Relaxed structures: Pbca HfO2(010) on I222 Ag2BaSnSe4(001)

2 cells of HfO2(010) on 1 of Ag2BaSnSe4(001), with [101] along [100]; the film is strained by +3.8% and −2.1% in the plane and −0.4% along its normal. The learned potential PET-MAD placed the film on the substrate, for up to three pairs of terminations. DFT then relaxed up to 6 Å on each side of the interface, with the rest of the substrate held and the rest of the film rigid, and the same atoms of each slab alone.

The interface (12 Ag, 6 Ba, 32 Hf, 64 O, 24 Se and 6 Sn atoms), relaxed in r2SCAN+rVV10:
144
Lattice="7.139 0 0 0 7.4785 0 0 0 57.6" pbc="T T F"
Se 5.136 1.505 6.822
Se 1.985 5.999 6.819
Ag 7.13 0.016 6.972
Sn 3.562 0.009 8.146
Ba 7.136 3.743 8.433
Se 2.142 1.494 9.7
Se 4.992 6.001 9.689
Ag 0.001 0.003 9.896
Ag 3.571 3.747 10.935
Se 5.676 2.244 11.029
Se 1.458 5.241 11.028
Ba 3.57 0 12.462
Sn 0 3.739 12.462
Se 1.465 2.261 13.915
Se 5.674 5.218 13.915
Ag 3.57 3.739 13.954
Ag 0 0 15.145
Se 5.034 1.479 15.184
Se 2.105 6 15.184
Sn 3.57 0 16.637
Ba 0 3.739 16.637
Ag 0 0 18.128
Se 2.105 1.479 18.089
Se 5.034 6 18.089
Ag 3.57 3.739 19.32
Se 5.674 2.261 19.359
Se 1.465 5.218 19.359
Ba 3.57 0 20.811
Sn 0 3.739 20.811
Se 1.465 2.261 22.264
Ag 3.57 3.739 22.303
Se 5.674 5.218 22.264
Ag 0 0 23.494
Se 5.034 1.479 23.533
Se 2.105 6 23.533
Sn 3.57 0 24.986
Ba 0 3.739 24.986
Se 2.056 1.485 26.361
Se 5.024 5.924 26.351
Ag 7.132 7.411 26.719
Ag 3.532 3.72 27.279
Se 5.727 2.319 27.797
Se 1.396 5.126 28.021
Ba 3.633 0.035 28.915
Sn 7.056 3.637 29.612
Ag 3.271 3.767 30.11
Se 1.649 1.825 30.311
Se 5.231 5.334 30.262
O 6.163 2.732 31.443
O 4.574 0.663 31.468
O 0.872 4.457 31.507
O 2.519 6.534 31.457
Hf 4.555 2.294 32.542
Hf 4.192 6.478 32.527
Hf 1.012 6.081 32.644
Hf 0.644 2.735 32.653
O 0.736 0.697 33.445
O 2.633 2.486 33.475
O 4.309 4.441 33.464
O 6.196 6.232 33.468
O 4.34 0.648 33.973
O 6.134 2.499 33.985
O 0.792 4.397 34.011
O 2.588 6.237 34.007
Hf 6.261 0.484 34.873
Hf 2.426 0.793 34.876
Hf 2.73 4.228 34.881
Hf 5.978 4.543 34.861
O 1.716 2.508 35.816
O 4.388 3.477 35.844
O 5.281 6.255 35.818
O 0.808 7.209 35.827
O 3.488 0.64 36.611
O 6.157 1.583 36.602
O 7.05 4.376 36.613
O 2.592 5.328 36.607
Hf 4.471 2.371 37.556
Hf 0.646 2.651 37.556
Hf 0.901 6.11 37.556
Hf 4.216 6.39 37.556
O 0.852 0.618 38.462
O 2.544 2.566 38.473
O 4.421 4.357 38.462
O 6.113 6.305 38.473
O 4.409 0.617 38.926
O 6.101 2.563 38.935
O 0.84 4.356 38.926
O 2.532 6.302 38.935
Hf 6.308 0.533 39.842
Hf 2.483 0.808 39.843
Hf 2.738 4.272 39.842
Hf 6.052 4.548 39.843
O 0.792 1.596 40.791
O 3.465 2.542 40.781
O 4.361 5.335 40.791
O 7.034 6.282 40.781
O 5.247 0.672 41.58
O 6.145 3.463 41.569
O 1.677 4.411 41.58
O 2.575 7.202 41.569
Hf 4.524 2.403 42.519
Hf 0.701 2.682 42.517
Hf 0.954 6.142 42.519
Hf 4.27 6.421 42.517
O 0.747 0.694 43.425
O 2.625 2.484 43.435
O 4.316 4.434 43.425
O 6.195 6.223 43.435
O 4.331 0.698 43.889
O 6.207 2.49 43.898
O 0.761 4.437 43.889
O 2.638 6.229 43.898
Hf 6.256 0.503 44.805
Hf 2.431 0.778 44.804
Hf 2.687 4.242 44.805
Hf 6 4.517 44.804
O 1.692 2.514 45.737
O 5.261 6.253 45.737
O 4.38 3.454 45.76
O 0.81 7.193 45.76
O 6.172 1.613 46.534
O 2.603 5.353 46.534
O 3.514 0.658 46.558
O 7.083 4.397 46.558
Hf 4.521 2.357 47.497
Hf 0.624 2.693 47.491
Hf 0.952 6.096 47.497
Hf 4.193 6.432 47.491
O 0.788 0.622 48.319
O 2.544 2.502 48.319
O 4.358 4.362 48.319
O 6.114 6.241 48.319
O 6.109 2.622 48.935
O 2.54 6.361 48.935
O 4.461 0.615 48.961
O 0.892 4.354 48.961
Hf 6.449 0.445 49.749
Hf 2.422 0.971 49.73
Hf 2.88 4.184 49.749
Hf 5.992 4.71 49.73
O 3.156 2.508 50.745
O 6.726 6.247 50.745
O 0.783 1.206 50.806
O 4.353 4.945 50.806

The strained slab of Pbca HfO2(010) alone (32 Hf and 64 O atoms), relaxed in r2SCAN+rVV10:
96
Lattice="7.139 0 0 0 7.4785 0 0 0 33.6" pbc="T T F"
O 6.157 3.104 7.204
O 2.588 6.843 7.205
O 5.009 0.616 7.268
O 1.439 4.356 7.268
Hf 4.687 2.295 8.23
Hf 1.117 6.035 8.23
Hf 0.656 2.82 8.253
Hf 4.226 6.559 8.253
O 2.702 2.467 9.041
O 6.271 6.206 9.042
O 0.775 0.74 9.059
O 4.344 4.48 9.059
O 4.349 0.619 9.67
O 6.165 2.474 9.668
O 0.779 4.358 9.669
O 2.595 6.214 9.669
Hf 6.325 0.474 10.487
Hf 2.432 0.806 10.492
Hf 2.755 4.213 10.487
Hf 6.001 4.545 10.492
O 1.747 2.509 11.43
O 5.316 6.249 11.43
O 4.405 3.466 11.452
O 0.836 7.205 11.452
O 3.493 0.625 12.248
O 6.182 1.565 12.227
O 7.062 4.364 12.248
O 2.612 5.304 12.227
Hf 4.495 2.357 13.175
Hf 0.67 2.638 13.175
Hf 0.925 6.097 13.175
Hf 4.24 6.377 13.175
O 0.876 0.605 14.082
O 2.568 2.553 14.092
O 4.446 4.344 14.082
O 6.137 6.292 14.092
O 4.433 0.603 14.546
O 0.864 4.343 14.546
O 6.125 2.549 14.555
O 2.556 6.289 14.555
Hf 6.332 0.52 15.462
Hf 2.507 0.795 15.463
Hf 2.762 4.259 15.462
Hf 6.076 4.534 15.463
O 0.816 1.583 16.411
O 3.489 2.529 16.4
O 4.385 5.322 16.411
O 7.058 6.268 16.4
O 5.271 0.658 17.199
O 6.169 3.45 17.188
O 1.701 4.397 17.199
O 2.599 7.189 17.188
Hf 4.548 2.389 18.138
Hf 0.725 2.668 18.137
Hf 0.978 6.128 18.138
Hf 4.294 6.408 18.137
O 0.771 0.681 19.045
O 4.34 4.42 19.045
O 2.649 2.47 19.054
O 6.219 6.21 19.054
O 4.355 0.685 19.508
O 6.231 2.476 19.517
O 0.785 4.424 19.508
O 2.662 6.215 19.517
Hf 6.28 0.49 20.424
Hf 2.455 0.765 20.424
Hf 2.711 4.229 20.424
Hf 6.024 4.504 20.424
O 1.716 2.501 21.356
O 4.404 3.441 21.38
O 5.285 6.24 21.356
O 0.834 7.18 21.38
O 3.538 0.645 22.177
O 6.196 1.6 22.153
O 7.108 4.384 22.177
O 2.627 5.339 22.153
Hf 4.545 2.344 23.116
Hf 0.648 2.679 23.111
Hf 0.976 6.083 23.116
Hf 4.217 6.419 23.111
O 0.812 0.609 23.939
O 2.568 2.489 23.938
O 4.382 4.348 23.939
O 6.138 6.228 23.938
O 4.485 0.601 24.58
O 6.133 2.608 24.554
O 0.916 4.341 24.58
O 2.564 6.348 24.554
Hf 2.446 0.957 25.349
Hf 6.016 4.697 25.349
Hf 6.473 0.431 25.369
Hf 2.904 4.17 25.369
O 0.807 1.193 26.425
O 3.18 2.494 26.364
O 4.377 4.932 26.425
O 6.75 6.234 26.364
